Relaxed structures: P-3m1 CaO2H2(0001) on Cmcm BaPdS2(110)

6 cells of CaO2H2(0001) on 2 of BaPdS2(110), with [1-100] along [1-10]; the film is strained by +4.6% and +2.1% in the plane and −2.5% along its normal. The learned potential PET-MAD placed the film on the substrate, for up to three pairs of terminations. DFT then relaxed up to 6 Å on each side of the interface, with the rest of the substrate held and the rest of the film rigid, and the same atoms of each slab alone.

The interface (16 Ba, 24 Ca, 48 H, 48 O, 16 Pd and 32 S atoms), relaxed in r2SCAN+rVV10:
184
Lattice="0 6.3187 0 -11.2096 0 0 0 0 53.76" pbc="T T F"
S -7.006 4.353 6.655
S -1.401 4.353 6.655
Ba -7.003 1.13 6.865
Ba -1.399 1.13 6.865
S -9.805 6.271 7.686
S -4.2 6.271 7.686
Pd -11.199 4.503 8.531
Pd -8.411 4.508 8.535
Pd -5.594 4.503 8.531
Pd -2.806 4.508 8.535
S -7.004 2.796 9.403
S -1.399 2.796 9.403
S -9.807 4.587 10.483
S -4.202 4.587 10.483
Ba -9.806 1.384 10.587
Ba -4.201 1.384 10.587
Ba -7.006 4.122 12.291
Ba -1.401 4.122 12.291
S -7.006 0.945 12.381
S -1.401 0.945 12.381
S -9.808 2.681 13.484
S -4.204 2.681 13.484
Pd -8.407 0.95 14.291
Pd -5.605 0.95 14.291
Pd -2.802 0.95 14.291
Pd 0 0.95 14.291
S -7.006 5.538 15.097
S -1.401 5.538 15.097
S -9.808 0.955 16.2
S -4.204 0.955 16.2
Ba -9.808 4.097 16.29
Ba -4.204 4.097 16.29
Ba -7.006 0.487 18.011
Ba -1.401 0.487 18.011
S -7.006 3.629 18.102
S -1.401 3.629 18.102
S -9.808 5.365 19.204
S -4.204 5.365 19.204
Pd -8.407 3.634 20.011
Pd -5.605 3.634 20.011
Pd -2.802 3.634 20.011
Pd 0 3.634 20.011
S -7.006 1.904 20.817
S -1.401 1.904 20.817
S -9.808 3.639 21.92
S -4.204 3.639 21.92
Ba -9.808 0.463 22.01
Ba -4.204 0.463 22.01
Ba -7.027 3.171 23.745
Ba -1.379 3.171 23.747
S -6.985 6.294 23.804
S -1.419 6.294 23.805
S -9.807 1.747 24.928
S -4.202 1.744 24.875
Pd -8.392 0.007 25.72
Pd -0.012 0.006 25.721
Pd -5.61 0.054 25.745
Pd -2.794 0.054 25.745
S -6.991 4.616 26.628
S -1.413 4.616 26.63
S -9.806 0.046 27.54
Ba -4.204 3.395 27.507
S -4.202 0.224 27.599
Ba -9.805 3.329 27.675
H -5.998 1.253 29.133
H -2.382 1.255 29.132
H -7.628 4.818 29.054
H -0.759 4.819 29.057
H -9.796 1.182 29.21
H -4.19 5.27 29.345
O -9.796 1.733 30.02
O -7.934 4.628 29.958
O -0.448 4.625 29.957
O -6.035 1.531 30.058
O -2.346 1.528 30.058
O -4.19 4.599 30.061
Ca -9.796 5.733 31.003
Ca -7.899 2.573 31.129
Ca -0.483 2.571 31.131
Ca -4.19 2.533 31.206
Ca -6.079 5.699 31.167
Ca -2.302 5.698 31.168
O -7.949 0.426 32.192
O -0.432 0.425 32.193
O -9.796 3.665 32.175
O -4.191 0.416 32.26
O -6.063 3.595 32.26
O -2.319 3.594 32.261
H -9.796 3.733 33.137
H -8.024 0.415 33.154
H -4.193 0.408 33.224
H -0.359 0.413 33.154
H -6.069 3.579 33.224
H -2.313 3.577 33.225
H -6.085 1.483 33.729
H -2.304 1.482 33.729
H -9.798 1.566 33.73
H -7.92 4.669 33.728
H -4.193 4.666 33.728
H -0.466 4.668 33.728
O -9.798 1.512 34.692
O -6.061 1.512 34.692
O -2.325 1.512 34.692
O -7.929 4.671 34.692
O -4.193 4.671 34.692
O -0.456 4.671 34.692
Ca -7.93 2.555 35.795
Ca -4.193 2.555 35.795
Ca -0.457 2.555 35.795
Ca -9.798 5.715 35.795
Ca -6.062 5.715 35.795
Ca -2.325 5.715 35.795
O -7.929 0.44 36.898
O -4.193 0.44 36.898
O -0.456 0.44 36.898
O -9.798 3.599 36.898
O -6.061 3.599 36.898
O -2.325 3.599 36.898
H -7.931 0.441 37.865
H -4.194 0.441 37.865
H -0.458 0.441 37.865
H -9.799 3.6 37.865
H -6.063 3.6 37.865
H -2.326 3.6 37.865
H -9.799 1.509 38.335
H -6.063 1.509 38.335
H -2.326 1.509 38.335
H -7.931 4.669 38.335
H -4.194 4.669 38.335
H -0.458 4.669 38.335
O -9.798 1.512 39.302
O -6.061 1.512 39.302
O -2.325 1.512 39.302
O -7.929 4.671 39.302
O -4.193 4.671 39.302
O -0.456 4.671 39.302
Ca -7.93 2.555 40.405
Ca -4.193 2.555 40.405
Ca -0.457 2.555 40.405
Ca -9.798 5.715 40.405
Ca -6.062 5.715 40.405
Ca -2.325 5.715 40.405
O -7.929 0.44 41.508
O -4.193 0.44 41.508
O -0.456 0.44 41.508
O -9.798 3.599 41.508
O -6.061 3.599 41.508
O -2.325 3.599 41.508
H -7.934 0.438 42.47
H -4.197 0.438 42.47
H -0.461 0.438 42.47
H -9.802 3.598 42.47
H -6.066 3.598 42.47
H -2.329 3.598 42.47
H -9.802 1.497 43.014
H -6.066 1.497 43.014
H -2.329 1.497 43.014
H -7.934 4.657 43.014
H -4.197 4.657 43.014
H -0.461 4.657 43.014
O -9.796 1.506 43.976
O -6.06 1.506 43.976
O -2.323 1.506 43.976
O -7.928 4.666 43.976
O -4.191 4.666 43.976
O -0.455 4.666 43.976
Ca -7.929 2.547 45.073
Ca -4.192 2.547 45.073
Ca -0.456 2.547 45.073
Ca -9.797 5.707 45.073
Ca -6.06 5.707 45.073
Ca -2.324 5.707 45.073
O -7.93 0.427 46.163
O -4.193 0.427 46.163
O -0.457 0.427 46.163
O -9.798 3.586 46.163
O -6.061 3.586 46.163
O -2.325 3.586 46.163
H -7.928 0.429 47.122
H -4.192 0.429 47.122
H -0.455 0.429 47.122
H -9.796 3.588 47.122
H -6.06 3.588 47.122
H -2.323 3.588 47.122

The strained slab of P-3m1 CaO2H2(0001) alone (24 Ca, 48 H and 48 O atoms), relaxed in r2SCAN+rVV10:
120
Lattice="0 6.3187 0 -11.2096 0 0 0 0 32" pbc="T T F"
H -9.8 1.521 6.974
H -6.064 1.521 6.974
H -2.327 1.521 6.974
H -7.932 4.68 6.974
H -4.196 4.68 6.974
H -0.459 4.68 6.974
O -9.8 1.529 7.934
O -6.064 1.529 7.934
O -2.328 1.529 7.934
O -7.932 4.689 7.934
O -4.196 4.689 7.934
O -0.459 4.689 7.934
Ca -7.932 2.569 9.024
Ca -4.196 2.569 9.024
Ca -0.459 2.569 9.024
Ca -9.801 5.728 9.024
Ca -6.064 5.728 9.024
Ca -2.328 5.728 9.024
O -7.933 0.451 10.122
O -4.196 0.451 10.122
O -0.459 0.451 10.122
O -9.801 3.611 10.122
O -6.064 3.611 10.122
O -2.328 3.611 10.122
H -7.933 0.451 11.086
H -4.196 0.451 11.086
H -0.459 0.451 11.086
H -9.801 3.61 11.086
H -6.064 3.61 11.086
H -2.328 3.61 11.086
H -9.805 1.512 11.628
H -6.069 1.512 11.628
H -2.332 1.512 11.628
H -7.937 4.671 11.628
H -4.2 4.671 11.628
H -0.464 4.671 11.628
O -9.806 1.511 12.592
O -6.07 1.511 12.592
O -2.333 1.511 12.592
O -7.938 4.671 12.592
O -4.202 4.671 12.592
O -0.465 4.671 12.592
Ca -7.939 2.555 13.694
Ca -4.202 2.555 13.694
Ca -0.466 2.555 13.694
Ca -9.807 5.715 13.694
Ca -6.07 5.715 13.694
Ca -2.334 5.715 13.694
O -7.938 0.439 14.798
O -4.202 0.439 14.798
O -0.465 0.439 14.798
O -9.806 3.599 14.798
O -6.07 3.599 14.798
O -2.333 3.599 14.798
H -7.94 0.441 15.765
H -4.203 0.441 15.765
H -0.467 0.441 15.765
H -9.808 3.6 15.765
H -6.071 3.6 15.765
H -2.335 3.6 15.765
H -9.808 1.509 16.235
H -6.071 1.509 16.235
H -2.335 1.509 16.235
H -7.94 4.668 16.235
H -4.203 4.668 16.235
H -0.467 4.668 16.235
O -9.806 1.511 17.202
O -6.07 1.511 17.202
O -2.333 1.511 17.202
O -7.938 4.671 17.202
O -4.202 4.671 17.202
O -0.465 4.671 17.202
Ca -7.939 2.555 18.305
Ca -4.202 2.555 18.305
Ca -0.466 2.555 18.305
Ca -9.807 5.715 18.305
Ca -6.07 5.715 18.305
Ca -2.334 5.715 18.305
O -7.938 0.439 19.408
O -4.202 0.439 19.408
O -0.465 0.439 19.408
O -9.806 3.599 19.408
O -6.07 3.599 19.408
O -2.333 3.599 19.408
H -7.942 0.438 20.37
H -4.206 0.438 20.37
H -0.469 0.438 20.37
H -9.811 3.597 20.37
H -6.074 3.597 20.37
H -2.338 3.597 20.37
H -9.811 1.497 20.914
H -6.074 1.497 20.914
H -2.338 1.497 20.914
H -7.943 4.657 20.914
H -4.206 4.657 20.914
H -0.47 4.657 20.914
O -9.805 1.506 21.875
O -6.069 1.506 21.875
O -2.332 1.506 21.875
O -7.937 4.665 21.875
O -4.2 4.665 21.875
O -0.464 4.665 21.875
Ca -7.937 2.547 22.973
Ca -4.201 2.547 22.973
Ca -0.464 2.547 22.973
Ca -9.806 5.706 22.973
Ca -6.069 5.706 22.973
Ca -2.333 5.706 22.973
O -7.938 0.427 24.062
O -4.202 0.427 24.062
O -0.465 0.427 24.062
O -9.807 3.586 24.062
O -6.07 3.586 24.062
O -2.334 3.586 24.062
H -7.937 0.429 25.021
H -4.2 0.429 25.021
H -0.464 0.429 25.021
H -9.805 3.588 25.021
H -6.069 3.588 25.021
H -2.332 3.588 25.021
